Relaxed point defects in ZnAgGaTe3 (I-42d)

Each is one defect in a periodic cell, named by the atoms that it adds and removes. Nearby atoms may have rearranged, and its site needn't be the most stable one. Unless it was free, the lattice is the bulk crystal's, which may come from another functional.

Ga in place of one Te atom (Ag16Ga17Te47Zn16, charge +1), relaxed in r2SCAN:
96
Lattice="0 12.5376 0 12.5376 6.2688 0 3.1344 -3.1344 -18.2968" pbc="T T T"
Zn 6.313 -0.057 -18.29
Zn 9.424 3.112 -18.294
Zn 12.569 6.271 -18.281
Zn 9.378 9.376 -18.268
Zn 3.154 3.053 -18.248
Te 4.733 7.807 -16.936
Te 11.02 1.611 -16.805
Te 7.788 4.582 -16.809
Te 14.086 4.556 -16.802
Te 11.044 7.902 -16.798
Te 7.722 10.828 -16.763
Te 14.06 10.852 -16.834
Te 4.805 1.541 -16.719
Ag 3.104 -0.054 -15.275
Ag 3.144 6.233 -15.348
Ag 9.374 6.286 -15.316
Ga 6.018 9.358 -15.289
Ag 9.358 12.521 -15.306
Ga 6.31 3.112 -15.183
Ga 12.507 3.124 -15.237
Ga 12.565 9.393 -15.235
Te 7.706 7.907 -13.785
Te 14.066 14.106 -13.778
Te 7.721 1.497 -13.654
Te 4.779 4.704 -13.723
Te 11.009 4.702 -13.721
Te 14.082 7.834 -13.67
Ga 4.841 10.971 -13.719
Te 11.062 10.967 -13.728
Ga 6.298 6.295 -12.255
Ga 6.03 0.029 -12.16
Ga 12.51 6.285 -12.22
Ag 3.099 9.452 -12.179
Ga 12.557 12.541 -12.211
Ag 9.369 3.129 -12.114
Ag 3.162 3.172 -12.088
Ag 9.371 9.414 -12.14
Te 14.095 4.857 -10.654
Te 4.787 7.861 -10.719
Te 7.734 11.094 -10.68
Te 7.776 4.83 -10.626
Te 11.025 7.792 -10.642
Te 14.059 11.084 -10.618
Te 11.044 14.035 -10.641
Te 4.754 1.592 -10.507
Zn 3.136 6.35 -9.191
Zn 9.424 6.296 -9.153
Zn 6.307 9.458 -9.154
Zn 9.373 12.556 -9.181
Zn 12.569 15.677 -9.175
Zn 3.15 0.062 -9.098
Zn 6.293 3.22 -9.085
Zn 12.539 9.428 -9.145
Te 1.62 1.646 -7.652
Te 4.603 4.725 -7.677
Te 10.91 4.651 -7.699
Te 1.66 7.925 -7.675
Te 7.918 7.909 -7.685
Te 4.618 10.921 -7.673
Te 10.861 10.928 -7.702
Te 7.929 14.192 -7.674
Ag 12.537 6.249 -6.15
Ag 6.278 6.301 -6.158
Ag 12.53 12.544 -6.216
Ag 6.274 12.552 -6.188
Ga 3.125 3.172 -6.103
Ga 3.155 9.414 -6.068
Ga 9.404 9.412 -6.091
Ga 9.431 15.675 -6.086
Te 4.695 1.646 -4.603
Te 7.836 4.635 -4.585
Te 1.547 4.657 -4.589
Te 10.964 7.896 -4.578
Te 7.843 10.924 -4.579
Te 10.979 14.148 -4.575
Te 4.714 7.905 -4.549
Te 1.568 10.891 -4.546
Ga 6.268 3.124 -3.072
Ga 6.3 9.411 -3.058
Ga 12.548 9.388 -3.074
Ag 3.145 6.244 -2.988
Ag 9.387 6.274 -2.985
Ag 3.148 12.545 -2.983
Ag 9.405 12.541 -2.959
Ga 12.548 15.63 -3.046
Te 1.484 1.615 -1.475
Te 4.786 4.628 -1.466
Te 1.485 7.821 -1.459
Te 4.789 10.898 -1.48
Te 11.065 10.896 -1.471
Te 7.724 14.139 -1.458
Te 11.021 17.146 -1.505
Te 7.773 7.893 -1.447
Zn 12.536 18.744 -0.059
Zn 3.174 9.329 -0.049
Zn 9.398 15.642 -0.008

Ga in place of one Te atom (Ag16Ga17Te47Zn16, charge +3), relaxed in r2SCAN:
96
Lattice="0 12.5376 0 12.5376 6.2688 0 3.1344 -3.1344 -18.2968" pbc="T T T"
Te 7.695 4.555 -16.902
Te 14.032 4.611 -16.878
Te 11.016 1.675 -16.807
Te 4.725 7.925 -16.842
Te 10.999 7.885 -16.815
Te 7.811 10.848 -16.825
Te 13.985 10.955 -16.804
Ga 5.709 0.54 -15.807
Ag 9.322 6.212 -15.372
Ag 3.124 6.298 -15.328
Ga 6.299 9.3 -15.265
Ga 12.498 9.403 -15.261
Ag 9.393 12.555 -15.329
Ga 12.544 3.15 -15.228
Ag 2.956 -0.21 -15.116
Ga 6.565 3.448 -14.872
Te 11.058 4.757 -13.762
Te 4.725 4.773 -13.665
Te 7.806 7.819 -13.72
Te 14.075 7.917 -13.737
Te 4.899 11.016 -13.723
Te 11.026 10.983 -13.737
Te 14.042 14.12 -13.734
Te 7.835 1.557 -13.623
Ga 12.557 6.318 -12.223
Ga 12.528 12.555 -12.217
Ag 3.131 3.17 -12.067
Ag 9.52 3.25 -12.051
Ga 6.276 6.339 -12.148
Ag 3.086 9.438 -12.128
Ag 9.415 9.422 -12.128
Ga 6.287 12.581 -12.009
Te 4.734 1.535 -10.56
Te 7.775 4.815 -10.622
Te 14.041 4.825 -10.642
Te 4.749 7.838 -10.636
Te 11.042 7.784 -10.648
Te 7.821 11.045 -10.58
Te 14.033 11.093 -10.627
Te 11.037 14.03 -10.626
Zn 3.122 6.321 -9.167
Zn 9.432 6.297 -9.158
Zn 12.536 9.427 -9.157
Zn 12.542 15.698 -9.159
Zn 3.104 0.007 -9.115
Zn 6.285 3.183 -9.106
Zn 6.271 9.426 -9.102
Zn 9.427 12.568 -9.114
Te 1.633 1.653 -7.682
Te 4.606 4.689 -7.696
Te 10.891 4.659 -7.694
Te 1.645 7.929 -7.689
Te 7.926 7.903 -7.688
Te 4.61 10.932 -7.671
Te 10.891 10.921 -7.677
Te 7.917 14.183 -7.679
Ag 6.258 6.303 -6.201
Ag 12.524 6.295 -6.198
Ag 6.27 12.555 -6.197
Ag 12.522 12.583 -6.22
Ga 3.129 3.162 -6.126
Ga 9.4 3.158 -6.113
Ga 3.124 9.419 -6.097
Ga 9.389 9.424 -6.106
Te 4.69 1.644 -4.611
Te 1.563 4.686 -4.629
Te 7.832 4.676 -4.611
Te 4.689 7.906 -4.588
Te 10.945 7.902 -4.6
Te 1.564 10.946 -4.602
Te 7.825 10.932 -4.587
Te 10.959 14.178 -4.602
Ga 12.535 9.438 -3.187
Ga 6.277 3.145 -3.147
Ga 6.25 9.42 -3.105
Ga 12.521 15.71 -3.14
Ag 3.131 6.262 -3.016
Ag 9.385 6.288 -2.993
Ag 9.417 12.539 -2.989
Ag 3.145 12.554 -3.001
Te 1.397 1.598 -1.546
Te 4.775 4.639 -1.505
Te 1.468 7.897 -1.536
Te 7.716 7.895 -1.501
Te 11.02 10.833 -1.501
Te 4.759 10.916 -1.482
Te 7.759 14.199 -1.516
Te 11.026 17.179 -1.514
Zn 3.398 2.725 -0.423
Zn 12.073 12.879 -0.408
Zn 6.377 12.479 -0.111
Zn 6.306 6.236 -0.029
Zn 3.059 9.443 -0.038
Zn 9.336 9.381 -0.005
Zn 9.36 15.729 -0.022
Zn 12.493 18.77 -0.038

Ga in place of one Te atom (Ag16Ga17Te47Zn16, charge -1), loosely relaxed in r2SCAN:
96
Lattice="0 12.5376 0 12.5376 6.2688 0 3.1344 -3.1344 -18.2968" pbc="T T T"
Zn 9.416 3.1 -18.288
Zn 6.258 6.239 -18.293
Zn 12.559 6.234 -18.289
Zn 3.206 9.314 -18.28
Zn 9.418 9.393 -18.276
Zn 12.566 12.501 -18.293
Zn 6.307 -0.059 -18.23
Zn 3.17 3.001 -18.194
Te 14.053 4.542 -16.853
Te 11.043 1.609 -16.824
Te 7.757 4.555 -16.834
Te 4.848 7.898 -16.819
Te 11.059 7.889 -16.817
Te 7.795 10.829 -16.799
Te 14.067 10.84 -16.811
Te 4.748 1.473 -16.64
Ag 3.202 6.245 -15.383
Ag 9.408 6.211 -15.362
Ag 9.353 12.554 -15.331
Ga 6.307 3.078 -15.169
Ga 12.542 3.099 -15.235
Ga 12.522 9.407 -15.211
Ag 2.991 -0.18 -15.131
Ga 6.158 9.528 -15.047
Te 7.824 7.806 -13.762
Te 14.05 14.041 -13.768
Te 7.802 1.565 -13.659
Te 4.789 4.697 -13.71
Te 11.062 4.695 -13.723
Te 14.037 7.877 -13.668
Ga 4.625 10.957 -13.718
Te 10.995 10.972 -13.718
Ga 6.142 12.378 -12.355
Ga 6.319 6.3 -12.252
Ag 2.988 9.55 -12.27
Ga 12.535 6.28 -12.197
Ga 12.521 12.526 -12.22
Ag 3.191 3.138 -12.06
Ag 9.405 3.178 -12.094
Ag 9.363 9.394 -12.103
Te 4.76 7.912 -10.789
Te 4.84 1.494 -10.605
Te 7.766 4.823 -10.592
Te 14.046 4.845 -10.572
Te 11.037 7.774 -10.612
Te 7.797 11.101 -10.618
Te 14.063 11.083 -10.621
Te 11.048 14.04 -10.617
Zn 3.178 6.375 -9.243
Zn 6.313 9.451 -9.19
Zn 3.195 0.085 -9.147
Zn 6.255 3.157 -9.133
Zn 9.42 6.291 -9.137
Zn 12.567 9.408 -9.141
Zn 9.417 12.542 -9.145
Zn 12.553 15.682 -9.138
Te 10.895 4.646 -7.658
Te 4.609 4.712 -7.701
Te 1.68 7.91 -7.682
Te 7.915 7.909 -7.673
Te 4.627 10.916 -7.681
Te 10.907 10.908 -7.667
Te 7.935 14.185 -7.667
Te 1.663 1.637 -7.645
Ag 12.567 6.246 -6.152
Ag 6.286 6.266 -6.167
Ag 6.291 12.531 -6.187
Ag 12.57 12.54 -6.194
Ga 3.15 3.177 -6.1
Ga 3.162 9.41 -6.079
Ga 9.417 9.403 -6.084
Ga 9.41 15.672 -6.069
Te 4.718 1.642 -4.598
Te 1.57 4.639 -4.565
Te 4.717 7.891 -4.564
Te 10.983 7.885 -4.57
Te 7.85 10.903 -4.566
Te 10.995 14.152 -4.58
Te 7.834 4.632 -4.55
Te 1.581 10.873 -4.534
Ga 6.28 9.396 -3.052
Ga 12.559 9.375 -3.051
Ga 6.271 3.116 -3.038
Ag 3.155 6.256 -2.968
Ag 9.418 6.26 -2.963
Ag 3.168 12.542 -2.975
Ag 9.439 12.52 -2.971
Ga 12.558 15.61 -3.021
Te 1.502 1.608 -1.46
Te 4.775 4.616 -1.451
Te 7.757 7.877 -1.468
Te 4.8 10.893 -1.466
Te 11.073 10.88 -1.462
Te 7.774 14.138 -1.479
Te 11.07 17.151 -1.475
Te 1.482 7.805 -1.422

Ga in place of one Te atom (Ag16Ga17Te47Zn16, charge -3), relaxed in r2SCAN:
96
Lattice="0 12.5376 0 12.5376 6.2688 0 3.1344 -3.1344 -18.2968" pbc="T T T"
Zn 3.153 3.141 -18.263
Zn 9.429 3.127 -18.268
Zn 6.238 6.268 -18.28
Zn 12.519 6.255 -18.275
Zn 3.176 9.333 -18.262
Zn 9.381 9.447 -18.27
Zn 12.563 12.538 -18.267
Zn 6.337 -0.032 -18.242
Te 14.068 4.633 -16.862
Te 4.791 1.663 -16.834
Te 11.068 1.657 -16.794
Te 7.786 4.619 -16.834
Te 4.819 7.916 -16.816
Te 11.023 7.918 -16.83
Te 7.746 10.838 -16.796
Te 14.04 10.878 -16.787
Ag 3.199 0 -15.35
Ag 9.311 12.597 -15.368
Ag 3.149 6.311 -15.339
Ag 9.399 6.269 -15.308
Ga 6.309 3.123 -15.208
Ga 12.613 3.151 -15.219
Ga 12.481 9.414 -15.18
Ga 5.979 9.641 -14.933
Te 14.068 7.838 -13.774
Ga 4.289 10.983 -13.757
Te 7.731 1.57 -13.688
Te 4.77 4.705 -13.723
Te 11.071 4.709 -13.728
Te 7.741 7.817 -13.743
Te 10.906 10.966 -13.734
Te 14.082 14.127 -13.666
Ga 5.964 12.275 -12.49
Ga 12.491 12.526 -12.283
Ag 9.408 3.136 -12.153
Ga 6.305 6.274 -12.225
Ga 12.596 6.269 -12.225
Ag 3.165 3.097 -12.102
Ag 3.249 9.424 -12.123
Ag 9.315 9.361 -12.086
Te 14.044 11.06 -10.658
Te 4.817 1.477 -10.625
Te 7.787 4.772 -10.607
Te 14.076 4.774 -10.61
Te 4.798 7.745 -10.595
Te 11.057 7.753 -10.641
Te 7.753 11.104 -10.645
Te 11.036 14.027 -10.621
Zn 3.169 0.065 -9.187
Zn 6.24 3.123 -9.161
Zn 3.144 6.263 -9.18
Zn 9.419 6.274 -9.168
Zn 6.343 9.441 -9.191
Zn 12.566 9.409 -9.174
Zn 9.389 12.517 -9.186
Zn 12.524 15.697 -9.169
Te 1.655 1.632 -7.665
Te 4.611 4.648 -7.66
Te 10.879 4.65 -7.653
Te 1.653 7.904 -7.704
Te 7.941 7.896 -7.671
Te 4.628 10.914 -7.706
Te 10.908 10.91 -7.682
Te 7.928 14.168 -7.677
Ag 6.275 6.275 -6.187
Ag 12.536 6.284 -6.173
Ag 6.275 12.53 -6.195
Ag 12.562 12.539 -6.191
Ga 3.154 3.127 -6.074
Ga 3.143 9.417 -6.131
Ga 9.43 9.402 -6.092
Ga 9.391 15.668 -6.085
Te 4.727 1.614 -4.553
Te 1.566 4.623 -4.561
Te 7.825 4.634 -4.569
Te 4.692 7.903 -4.6
Te 1.593 10.922 -4.601
Te 7.845 10.899 -4.58
Te 10.984 14.168 -4.591
Te 10.981 7.903 -4.549
Ga 6.251 9.4 -3.069
Ga 12.559 15.681 -3.077
Ga 6.282 3.127 -3.031
Ag 3.143 6.266 -2.977
Ag 9.399 6.259 -2.969
Ga 12.551 9.395 -3.018
Ag 3.14 12.533 -2.951
Ag 9.426 12.526 -2.981
Te 4.802 4.65 -1.466
Te 1.478 7.884 -1.491
Te 7.745 7.894 -1.488
Te 4.795 10.902 -1.464
Te 7.79 14.16 -1.472
Te 11.057 17.174 -1.485
Te 1.497 1.622 -1.445
Te 11.057 10.909 -1.446

Ga in place of one Te atom (Ag16Ga17Te47Zn16, charge +2, atomic moments summing to 0.6 μB), relaxed in r2SCAN:
96
Lattice="0 12.5376 0 12.5376 6.2688 0 3.1344 -3.1344 -18.2968" pbc="T T T"
Zn 6.282 -0.217 -18.294
Zn 9.324 3.137 -18.271
Zn 6.257 6.245 -18.265
Te 14.051 4.597 -16.894
Te 11.008 1.692 -16.819
Te 7.633 4.517 -16.776
Te 4.764 7.931 -16.839
Te 11.013 7.874 -16.819
Te 7.904 10.824 -16.832
Te 13.999 10.972 -16.798
Ga 5.232 0.912 -16.234
Ag 9.323 6.211 -15.358
Ag 3.154 6.314 -15.312
Ga 6.362 9.347 -15.295
Ga 12.512 9.398 -15.268
Ag 9.425 12.552 -15.299
Ag 2.972 -0.145 -15.185
Ga 12.549 3.135 -15.234
Ga 6.123 3.061 -15.101
Te 11.068 4.75 -13.758
Te 4.933 11.096 -13.829
Te 7.855 1.611 -13.667
Te 4.727 4.76 -13.667
Te 7.805 7.833 -13.713
Te 14.092 7.928 -13.726
Te 11.06 10.981 -13.726
Te 14.068 14.143 -13.724
Ga 6.276 6.312 -12.187
Ga 12.573 6.3 -12.224
Ag 3.192 9.537 -12.232
Ga 12.563 12.56 -12.215
Ga 6.372 0.078 -12.125
Ag 9.492 3.228 -12.081
Ag 9.429 9.425 -12.124
Ag 3.149 3.196 -12.047
Te 4.757 7.851 -10.674
Te 4.769 1.503 -10.611
Te 7.779 4.817 -10.622
Te 14.074 4.808 -10.649
Te 11.054 7.771 -10.642
Te 7.808 11.044 -10.598
Te 14.039 11.096 -10.597
Te 11.039 14.029 -10.63
Zn 3.15 6.34 -9.179
Zn 9.424 6.29 -9.154
Zn 12.545 15.695 -9.167
Zn 3.143 0.009 -9.138
Zn 6.276 3.167 -9.146
Zn 6.273 9.422 -9.121
Zn 12.537 9.422 -9.144
Zn 9.416 12.558 -9.132
Te 1.655 1.647 -7.69
Te 4.623 4.689 -7.709
Te 10.886 4.653 -7.683
Te 1.653 7.926 -7.688
Te 7.927 7.906 -7.681
Te 4.625 10.931 -7.661
Te 10.887 10.921 -7.671
Te 7.918 14.189 -7.683
Ag 6.264 6.295 -6.19
Ag 12.529 6.3 -6.206
Ag 6.284 12.56 -6.183
Ag 12.535 12.57 -6.211
Ga 3.14 3.172 -6.132
Ga 9.381 3.161 -6.087
Ga 3.136 9.414 -6.091
Ga 9.396 9.42 -6.09
Te 4.695 1.654 -4.607
Te 1.574 4.675 -4.614
Te 7.802 4.667 -4.566
Te 4.687 7.892 -4.572
Te 10.961 7.9 -4.583
Te 1.563 10.941 -4.602
Te 7.83 10.926 -4.567
Te 10.968 14.18 -4.598
Ga 6.234 3.141 -3.071
Ga 6.263 9.396 -3.083
Ga 12.578 9.403 -3.144
Ga 12.532 15.704 -3.119
Ag 3.172 6.216 -2.971
Ag 9.388 6.284 -2.982
Ag 3.194 12.511 -3.017
Ag 9.451 12.523 -2.977
Te 1.496 1.59 -1.544
Te 1.489 7.891 -1.53
Te 7.695 7.858 -1.474
Te 11.045 10.816 -1.474
Te 4.775 10.88 -1.467
Te 7.778 14.182 -1.513
Te 11.045 17.184 -1.502
Te 4.716 4.581 -1.392
Zn 12.084 12.89 -0.402
Zn 0.026 12.515 -0.068
Zn 6.362 12.481 -0.094
Zn 9.327 9.353 -0.004
Zn 9.355 15.738 -0.017

Ga in place of one Te atom (Ag16Ga17Te47Zn16, charge -2, atomic moments summing to 0.5 μB), relaxed in r2SCAN:
96
Lattice="0 12.5376 0 12.5376 6.2688 0 3.1344 -3.1344 -18.2968" pbc="T T T"
Zn 9.431 3.117 -18.274
Zn 12.553 6.239 -18.268
Zn 6.247 6.254 -18.282
Zn 3.192 9.319 -18.263
Zn 9.408 9.414 -18.269
Zn 12.565 12.516 -18.273
Zn 6.331 -0.045 -18.235
Zn 3.171 3.089 -18.243
Te 4.779 1.592 -16.759
Te 11.058 1.63 -16.804
Te 7.782 4.596 -16.834
Te 14.066 4.578 -16.842
Te 4.836 7.906 -16.813
Te 11.049 7.902 -16.814
Te 7.78 10.832 -16.797
Te 14.058 10.858 -16.799
Ag 3.182 6.27 -15.358
Ag 3.116 -0.067 -15.269
Ag 9.408 6.244 -15.321
Ag 9.342 12.565 -15.338
Ga 6.32 3.102 -15.192
Ga 12.577 3.116 -15.217
Ga 12.515 9.408 -15.192
Ga 6.069 9.598 -14.992
Te 7.772 1.566 -13.672
Te 4.787 4.695 -13.715
Te 11.069 4.696 -13.72
Te 7.779 7.81 -13.746
Te 14.061 7.851 -13.72
Ga 4.444 10.965 -13.725
Te 10.967 10.967 -13.713
Te 14.065 14.066 -13.712
Ga 6.053 12.325 -12.425
Ga 6.318 6.279 -12.23
Ga 12.574 6.267 -12.213
Ag 3.116 9.46 -12.173
Ga 12.514 12.519 -12.23
Ag 3.182 3.112 -12.077
Ag 9.408 3.155 -12.116
Ag 9.342 9.371 -12.09
Te 4.783 7.802 -10.671
Te 4.835 1.486 -10.61
Te 7.781 4.788 -10.59
Te 14.063 4.802 -10.588
Te 11.055 7.757 -10.628
Te 7.774 11.099 -10.632
Te 14.059 11.06 -10.628
Te 11.044 14.028 -10.615
Zn 3.186 0.068 -9.174
Zn 3.173 6.301 -9.193
Zn 9.427 6.276 -9.153
Zn 6.332 9.437 -9.191
Zn 9.408 12.515 -9.164
Zn 6.253 3.132 -9.137
Zn 12.567 9.4 -9.149
Zn 12.55 15.68 -9.149
Te 1.667 1.627 -7.653
Te 10.896 4.64 -7.657
Te 4.615 4.666 -7.665
Te 1.673 7.898 -7.683
Te 7.938 7.896 -7.67
Te 4.63 10.91 -7.693
Te 10.913 10.904 -7.667
Te 7.94 14.165 -7.67
Ag 6.29 6.267 -6.175
Ag 12.558 6.26 -6.162
Ag 6.285 12.525 -6.188
Ag 12.573 12.532 -6.182
Ga 3.153 3.14 -6.077
Ga 3.158 9.41 -6.098
Ga 9.429 9.396 -6.083
Ga 9.407 15.666 -6.077
Te 4.726 1.62 -4.569
Te 1.572 4.622 -4.553
Te 7.837 4.627 -4.557
Te 4.715 7.896 -4.577
Te 10.988 7.887 -4.556
Te 1.585 10.892 -4.561
Te 7.853 10.897 -4.57
Te 10.994 14.157 -4.582
Ga 6.275 9.395 -3.052
Ga 6.282 3.117 -3.032
Ag 3.159 6.255 -2.973
Ag 9.413 6.254 -2.962
Ga 12.554 9.38 -3.024
Ag 3.153 12.533 -2.955
Ag 9.438 12.519 -2.972
Ga 12.554 15.645 -3.047
Te 4.799 4.634 -1.456
Te 1.488 7.852 -1.47
Te 7.763 7.886 -1.472
Te 4.802 10.894 -1.461
Te 7.787 14.146 -1.471
Te 11.066 17.159 -1.474
Te 1.502 1.612 -1.444
Te 11.067 10.894 -1.447

Ga in place of one Ag atom (Ag15Ga17Te48Zn16, charge +2), relaxed in r2SCAN:
96
Lattice="0 12.5376 0 12.5376 6.2688 0 3.1344 -3.1344 -18.2968" pbc="T T T"
Te 14.052 4.645 -16.862
Te 4.75 7.894 -16.865
Te 4.747 1.624 -16.816
Te 11.061 1.642 -16.791
Te 7.787 4.599 -16.824
Te 11.023 7.937 -16.821
Te 7.748 10.896 -16.8
Te 14.059 10.909 -16.813
Ag 9.405 6.267 -15.351
Ag 3.11 -0.011 -15.323
Ga 6.263 3.116 -15.264
Ga 12.535 3.217 -15.28
Ag 3.158 6.278 -15.321
Ga 6.276 9.315 -15.287
Ga 12.542 9.417 -15.26
Ag 9.403 12.536 -15.33
Te 7.727 1.517 -13.728
Te 4.755 4.684 -13.739
Te 11.004 4.683 -13.72
Te 7.806 7.851 -13.722
Te 14.054 7.851 -13.738
Te 4.706 10.917 -13.687
Te 11.082 11.021 -13.726
Te 14.108 14.156 -13.684
Ga 6.28 6.257 -12.299
Ga 12.531 6.276 -12.295
Ga 3.14 9.404 -12.151
Ag 3.138 3.136 -12.12
Ag 9.322 3.13 -12.129
Ag 9.484 9.41 -12.128
Ga 6.268 12.546 -12.128
Ga 12.541 12.53 -12.125
Te 14.116 4.727 -10.678
Te 4.7 7.809 -10.679
Te 4.758 1.506 -10.601
Te 7.73 4.825 -10.626
Te 11.076 7.708 -10.627
Te 7.808 11.033 -10.63
Te 14.054 11.031 -10.6
Te 10.998 14.04 -10.631
Zn 9.397 6.27 -9.158
Zn 3.199 0.006 -9.11
Zn 6.276 3.151 -9.117
Zn 3.073 6.269 -9.11
Zn 12.536 9.383 -9.121
Zn 6.293 9.468 -9.111
Zn 9.401 12.538 -9.119
Zn 12.509 15.609 -9.111
Te 1.656 1.603 -7.678
Te 10.892 4.648 -7.697
Te 4.609 4.663 -7.685
Te 7.908 7.893 -7.691
Te 10.88 10.895 -7.678
Te 7.924 14.178 -7.672
Te 1.642 7.902 -7.64
Te 4.624 10.905 -7.64
Ag 6.264 6.274 -6.175
Ag 12.529 6.262 -6.174
Ag 12.516 12.52 -6.169
Ag 6.281 12.554 -6.168
Ga 3.134 3.134 -6.081
Ga 9.388 9.404 -6.074
Ga 9.419 15.673 -6.075
Ga 3.134 9.404 -6.033
Te 4.708 1.636 -4.579
Te 1.564 4.637 -4.582
Te 7.842 4.649 -4.587
Te 4.706 7.886 -4.559
Te 10.966 7.894 -4.584
Te 1.552 10.913 -4.561
Te 7.83 10.915 -4.571
Te 10.966 14.155 -4.571
Ga 6.279 3.142 -3.07
Ga 6.27 9.405 -3.059
Ga 12.523 9.41 -3.073
Ga 12.536 15.653 -3.059
Ag 3.142 6.243 -2.969
Ag 9.4 6.274 -2.981
Ag 3.138 12.542 -2.983
Ag 9.383 12.552 -2.966
Te 1.48 1.63 -1.493
Te 4.8 4.636 -1.461
Te 1.489 7.872 -1.48
Te 7.758 7.897 -1.474
Te 4.778 10.913 -1.476
Te 11.047 10.928 -1.485
Te 7.743 14.173 -1.459
Te 11.049 17.177 -1.49
Zn 3.121 3.133 -0.023
Zn 6.295 6.26 0
Zn 12.532 6.271 -0.043
Zn 3.153 9.368 -0.031
Zn 9.384 9.439 -0.033
Zn 6.247 12.547 -0.001
Zn 12.535 12.535 0.001
Zn 9.417 15.672 -0.014

Ga in place of one Zn atom (Ag16Ga17Te48Zn15, charge -1), relaxed in r2SCAN:
96
Lattice="0 12.5376 0 12.5376 6.2688 0 3.1344 -3.1344 -18.2968" pbc="T T T"
Zn 6.286 0.009 -18.288
Zn 9.437 3.078 -18.261
Zn 15.644 3.207 -18.281
Te 11.082 1.612 -16.81
Te 4.778 1.654 -16.821
Te 14 4.661 -16.813
Te 11.019 7.942 -16.82
Te 7.777 10.883 -16.828
Te 14.06 10.857 -16.824
Te 7.882 4.464 -16.683
Te 4.648 8.048 -16.721
Ag 3.145 0.007 -15.337
Ag 3.14 6.23 -15.327
Ag 9.419 6.284 -15.318
Ag 9.404 12.533 -15.335
Ga 6.313 3.058 -15.171
Ga 12.542 3.133 -15.222
Ga 12.541 9.399 -15.226
Ga 6.231 9.45 -15.211
Te 7.791 1.5 -13.656
Te 4.782 4.683 -13.728
Te 11.039 4.703 -13.706
Te 7.752 7.843 -13.74
Te 14.046 7.828 -13.72
Te 4.755 11.009 -13.682
Te 11.023 10.963 -13.722
Te 14.04 14.083 -13.723
Ga 6.263 6.269 -12.222
Ga 12.553 6.254 -12.202
Ga 12.516 12.544 -12.212
Ag 3.139 3.138 -12.136
Ag 9.408 3.134 -12.118
Ag 3.13 9.391 -12.135
Ag 9.397 9.391 -12.13
Ga 6.273 12.518 -12.146
Te 4.736 1.489 -10.606
Te 7.768 4.785 -10.633
Te 14.05 4.764 -10.607
Te 4.757 7.749 -10.622
Te 11.031 7.744 -10.628
Te 7.774 11.005 -10.579
Te 14.041 11.053 -10.644
Te 11.021 14.021 -10.606
Zn 6.239 3.15 -9.169
Zn 3.114 6.269 -9.164
Zn 9.392 6.266 -9.161
Zn 12.551 9.397 -9.172
Zn 3.124 -0.006 -9.137
Zn 6.267 9.371 -9.115
Zn 9.389 12.529 -9.148
Zn 12.528 15.67 -9.134
Te 1.642 1.626 -7.675
Te 10.859 4.637 -7.684
Te 4.601 4.658 -7.689
Te 1.645 7.893 -7.669
Te 7.932 7.879 -7.66
Te 4.612 10.903 -7.665
Te 10.91 10.909 -7.703
Te 7.872 14.16 -7.712
Ag 12.532 6.248 -6.195
Ag 6.238 6.278 -6.178
Ag 6.26 12.538 -6.17
Ag 12.528 12.533 -6.172
Ga 3.129 3.144 -6.09
Ga 9.343 3.126 -6.125
Ga 3.127 9.4 -6.076
Ga 9.445 9.402 -6.107
Te 4.7 1.644 -4.58
Te 1.564 4.648 -4.57
Te 7.827 4.664 -4.593
Te 4.699 7.913 -4.558
Te 10.984 7.88 -4.579
Te 1.542 10.889 -4.577
Te 7.876 10.902 -4.625
Te 10.908 14.172 -4.632
Ga 6.277 3.152 -3.075
Ga 6.308 9.44 -3.101
Ga 12.53 9.404 -3.07
Ga 12.481 15.631 -3.104
Ag 3.132 6.278 -2.957
Ag 9.397 6.272 -2.966
Ag 9.394 12.541 -2.983
Ag 3.082 12.553 -3.005
Te 4.964 11.104 -1.631
Te 1.486 1.65 -1.471
Te 4.792 4.646 -1.475
Te 1.347 7.821 -1.55
Te 7.716 7.885 -1.479
Te 11.002 10.87 -1.485
Te 7.825 14.246 -1.484
Te 11.09 17.21 -1.488
Ga 3.205 9.433 -0.023
Zn 9.353 9.391 -0.008
Zn 12.501 12.478 -0.028
Zn 6.358 12.625 -0.022
Zn 9.485 15.703 0.001
